Relaxed structures: NiSn with Zn on 1 of 10 Sn sites

The cell and atoms relaxed within their starting symmetry. The learned potential PET-MAD chose the sites of any additives.

The crystal (Ni10Sn9Zn), relaxed in r2SCAN:
{"group": "C2", "cell": {"a": 15.482, "b": 6.783, "c": 6.378, "beta": 92.57}, "sites": [["Ni", "4c", 0.049, 0.1576, 0.8516], ["Ni", "4c", 0.0496, 0.6484, 0.3448], ["Ni", "4c", 0.1478, 0.6484, 0.0482], ["Ni", "4c", 0.1504, 0.1479, 0.5524], ["Ni", "4c", 0.2486, 0.6478, 0.7476], ["Sn", "2b", 0, 0.3188, 0.5], ["Sn", "4c", 0.098, 0.8158, 0.7019], ["Sn", "4c", 0.0998, 0.9847, 0.199], ["Sn", "4c", 0.1992, 0.4818, 0.3968], ["Sn", "4c", 0.1994, 0.3158, 0.9034], ["Zn", "2a", 0, 0.4852, 0]]}
